Relaxed crystal structures

RbLiWO4 (P63), relaxed in r2SCAN:
{"group": "P6_3", "cell": {"a": 5.532, "c": 9.592}, "sites": [["Rb", "2a", 0, 0, 0.985], ["W", "2b", "1/3", "2/3", 0.265], ["Li", "2b", "1/3", "2/3", 0.6502], ["O", "2b", "1/3", "2/3", 0.4504], ["O", "6c", 0.3515, 0.3713, 0.206]]}

Cs2LiAsO4 (Cmc21), relaxed in r2SCAN:
{"group": "Cmc2_1", "cell": {"a": 5.98, "b": 12.26, "c": 8.201}, "sites": [["Cs", "4a", 0, 0.1048, 0.56], ["Cs", "4a", 0, 0.4333, 0.7067], ["Li", "4a", 0, 0.2935, 0.29], ["As", "4a", 0, 0.1983, 0.0043], ["O", "4a", 0, 0.3342, 0.0482], ["O", "4a", 0, 0.1379, 0.1913], ["O", "8b", 0.232, 0.1618, 0.8992]]}

CsLi2Re3O12 (R-3c), relaxed in r2SCAN:
{"group": "R-3c", "cell": {"a": 9.377, "c": 25.794}, "sites": [["Cs", "6b", 0, 0, 0], ["Li", "12c", 0, 0, 0.1493], ["Re", "18e", 0.2798, 0, 0.25], ["O", "36f", 0.1485, 0.9441, 0.1975], ["O", "36f", 0.197, 0.1677, 0.0995]]}

CsLiWO4 (Cc), relaxed in r2SCAN:
{"group": "Cc", "cell": {"a": 10.135, "b": 5.849, "c": 11.748, "beta": 124.33}, "sites": [["Cs", "4a", 0.5, 0.9863, 0.25], ["W", "4a", 0.0012, 0.9974, 0.0049], ["Li", "4a", 0.2513, 0.9934, 0.8801], ["O", "4a", 0.15, 0.0134, 0.1851], ["O", "4a", 0.0895, 0.0506, 0.9128], ["O", "4a", 0.8505, 0.2042, 0.9598], ["O", "4a", 0.9151, 0.7195, 0.9627]]}

CsLiWO4 (P213), no spin, relaxed in r2SCAN:
{"group": "P2_13", "cell": {"a": 8.38}, "sites": [["Cs", "4a", 0.5241, 0.5241, 0.5241], ["W", "4a", 0.9851, 0.9851, 0.9851], ["Li", "4a", 0.2403, 0.2403, 0.2403], ["O", "4a", 0.1076, 0.1076, 0.1076], ["O", "12b", 0.1045, 0.8956, 0.8344]]}

CsLiWO4 (P63), no spin, relaxed in r2SCAN:
{"group": "P6_3", "cell": {"a": 5.694, "c": 9.717}, "sites": [["Cs", "2a", 0, 0, 0.99], ["W", "2b", "1/3", "2/3", 0.2724], ["Li", "2b", "1/3", "2/3", 0.6562], ["O", "2b", "1/3", "2/3", 0.4556], ["O", "6c", 0.3738, 0.3931, 0.2136]]}

RbLi2Re3O12 (R-3), relaxed in r2SCAN:
{"group": "R-3", "cell": {"a": 9.228, "c": 24.89}, "sites": [["Rb", "3a", 0, 0, 0], ["Rb", "3b", 0, 0, 0.5], ["Li", "6c", 0, 0, 0.1472], ["Li", "6c", 0, 0, 0.3557], ["Re", "18f", 0.2824, -0.0018, 0.2496], ["O", "18f", 0.1433, 0.929, 0.1963], ["O", "18f", 0.1846, 0.003, 0.3079], ["O", "18f", 0.4502, 0.1967, 0.2378], ["O", "18f", 0.3575, 0.8616, 0.2581]]}

RbLi2Re3O12 (P213), no spin, relaxed in r2SCAN:
{"group": "P2_13", "cell": {"a": 10.755}, "sites": [["Rb", "4a", 0.2921, 0.2921, 0.2921], ["Li", "4a", 0.5873, 0.5873, 0.5873], ["Li", "4a", 0.8632, 0.8632, 0.8632], ["Re", "12b", 0.6307, 0.4519, 0.2774], ["O", "12b", 0.6427, 0.4847, 0.4332], ["O", "12b", 0.7727, 0.4772, 0.2072], ["O", "12b", 0.5788, 0.3002, 0.258], ["O", "12b", 0.5239, 0.5527, 0.2112]]}

CsLiWO4 (P63), relaxed in r2SCAN:
{"group": "P6_3", "cell": {"a": 5.749, "c": 19.618}, "sites": [["Cs", "2b", "1/3", "2/3", 0.619], ["Cs", "2b", "1/3", "2/3", 0.8714], ["W", "2a", 0, 0, 0.0059], ["W", "2b", "1/3", "2/3", 0.2547], ["Li", "2a", 0, 0, 0.1968], ["Li", "2b", "1/3", "2/3", 0.4423], ["O", "2a", 0, 0, 0.0966], ["O", "2b", "1/3", "2/3", 0.3454], ["O", "6c", 0.9275, 0.2487, 0.9759], ["O", "6c", 0.2843, 0.9319, 0.2254]]}

CsLiWO4 (P63), no spin, relaxed in r2SCAN:
{"group": "P6_3", "cell": {"a": 5.769, "c": 29.433}, "sites": [["Cs", "2b", "1/3", "2/3", 0.5776], ["Cs", "2a", 0, 0, 0.246], ["Cs", "2b", "1/3", "2/3", 0.4098], ["W", "2a", 0, 0, -0.0002], ["W", "2b", "1/3", "2/3", 0.1666], ["W", "2b", "1/3", "2/3", 0.8344], ["Li", "2a", 0, 0, 0.1249], ["Li", "2b", "1/3", "2/3", 0.2918], ["Li", "2b", "1/3", "2/3", 0.9615], ["O", "2a", 0, 0, 0.0603], ["O", "2b", "1/3", "2/3", 0.2271], ["O", "2b", "1/3", "2/3", 0.8949], ["O", "6c", 0.0505, 0.7366, 0.9804], ["O", "6c", 0.259, 0.9132, 0.1468], ["O", "6c", 0.5883, 0.5767, 0.3144]]}

CsLiWO4 (P63), relaxed in r2SCAN:
{"group": "P6_3", "cell": {"a": 5.771, "c": 29.433}, "sites": [["Cs", "2b", "1/3", "2/3", 0.5776], ["Cs", "2a", 0, 0, 0.246], ["Cs", "2b", "1/3", "2/3", 0.4098], ["W", "2a", 0, 0, -0.0002], ["W", "2b", "1/3", "2/3", 0.1666], ["W", "2b", "1/3", "2/3", 0.8344], ["Li", "2a", 0, 0, 0.1249], ["Li", "2b", "1/3", "2/3", 0.2918], ["Li", "2b", "1/3", "2/3", 0.9616], ["O", "2a", 0, 0, 0.0603], ["O", "2b", "1/3", "2/3", 0.227], ["O", "2b", "1/3", "2/3", 0.8949], ["O", "6c", 0.0508, 0.7369, 0.9804], ["O", "6c", 0.259, 0.9131, 0.1467], ["O", "6c", 0.5881, 0.5765, 0.3144]]}

CsLiWO4 (P63), relaxed in HSE06:
{"group": "P6_3", "cell": {"a": 5.84, "c": 29.464}, "sites": [["Cs", "2b", "1/3", "2/3", 0.5776], ["Cs", "2a", 0, 0, 0.2446], ["Cs", "2b", "1/3", "2/3", 0.408], ["W", "2a", 0, 0, -0.0038], ["W", "2b", "1/3", "2/3", 0.1635], ["W", "2b", "1/3", "2/3", 0.831], ["Li", "2a", 0, 0, 0.1215], ["Li", "2b", "1/3", "2/3", 0.2887], ["Li", "2b", "1/3", "2/3", 0.958], ["O", "2a", 0, 0, 0.0564], ["O", "2b", "1/3", "2/3", 0.2236], ["O", "2b", "1/3", "2/3", 0.8911], ["O", "6c", 0.0596, 0.7478, 0.9766], ["O", "6c", 0.2476, 0.9, 0.1436], ["O", "6c", 0.5781, 0.5645, 0.311]]}

Cs2LiAsO4 (Cmc21), relaxed in HSE06:
{"group": "Cmc2_1", "cell": {"a": 5.984, "b": 12.442, "c": 8.23}, "sites": [["Cs", "4a", 0, 0.1053, 0.56], ["Cs", "4a", 0, 0.4314, 0.7017], ["Li", "4a", 0, 0.293, 0.2874], ["As", "4a", 0, 0.1992, 0.0018], ["O", "4a", 0, 0.3328, 0.0452], ["O", "4a", 0, 0.1395, 0.1871], ["O", "8b", 0.2311, 0.1637, 0.8972]]}
